Relaxed point defects in Sc3Hf4Co6 (P4/m)

Each is one defect in a periodic cell, named by the atoms that it adds and removes. Nearby atoms may have rearranged, and its site needn't be the most stable one. Unless it was free, the lattice is the bulk crystal's, which may come from another functional.

One Sc vacancy (Co36Hf24Sc17, net moment 26.9 μB), relaxed in r2SCAN:
77
Lattice="0 0 9.5602 11.5387 0 0 0 11.5387 0" pbc="T T T"
Co 4.515 0.913 0
Co 8.755 1.877 0
Co 1.877 2.784 0
Co 6.222 3.517 0
Co 10.626 4.515 0
Co 3.517 5.317 0
Co 8.021 6.222 0
Co 0.913 7.024 0
Co 5.317 8.021 0
Co 9.662 8.755 0
Co 2.784 9.662 0
Co 7.024 10.626 0
Sc 2.317 0.475 1.511
Sc 11.064 2.317 1.511
Sc 0.475 9.221 1.511
Sc 9.221 11.064 1.511
Hf 6.673 1.34 1.594
Hf 4.011 3.126 1.595
Hf 8.413 4.011 1.595
Hf 1.34 4.865 1.594
Sc 5.769 5.769 1.593
Hf 10.199 6.673 1.594
Hf 3.126 7.528 1.595
Hf 7.528 8.413 1.595
Hf 4.865 10.199 1.594
Co 4.525 0.913 3.159
Co 8.847 1.806 3.158
Co 1.806 2.691 3.158
Co 6.231 3.498 3.192
Co 10.626 4.525 3.159
Co 3.498 5.308 3.192
Co 8.041 6.231 3.192
Co 0.913 7.014 3.159
Co 5.308 8.041 3.192
Co 9.732 8.847 3.158
Co 2.691 9.732 3.158
Co 7.014 10.626 3.159
Sc 0 0 3.292
Sc 2.44 0.497 4.78
Hf 6.655 1.348 4.78
Sc 11.042 2.44 4.78
Hf 4.008 3.141 4.78
Hf 8.398 4.008 4.78
Hf 1.348 4.884 4.78
Sc 5.769 5.769 4.78
Hf 10.191 6.655 4.78
Hf 3.141 7.531 4.78
Hf 7.531 8.398 4.78
Sc 0.497 9.099 4.78
Hf 4.884 10.191 4.78
Sc 9.099 11.042 4.78
Sc 0 0 6.268
Co 4.525 0.913 6.401
Co 8.847 1.806 6.402
Co 1.806 2.691 6.402
Co 6.231 3.498 6.368
Co 10.626 4.525 6.401
Co 3.498 5.308 6.368
Co 8.041 6.231 6.368
Co 0.913 7.014 6.401
Co 5.308 8.041 6.368
Co 9.732 8.847 6.402
Co 2.691 9.732 6.402
Co 7.014 10.626 6.401
Sc 2.317 0.475 8.049
Hf 6.673 1.34 7.966
Sc 11.064 2.317 8.049
Hf 4.011 3.126 7.965
Hf 8.413 4.011 7.965
Hf 1.34 4.865 7.966
Sc 5.769 5.769 7.967
Hf 10.199 6.673 7.966
Hf 3.126 7.528 7.965
Hf 7.528 8.413 7.965
Sc 0.475 9.221 8.049
Hf 4.865 10.199 7.966
Sc 9.221 11.064 8.049
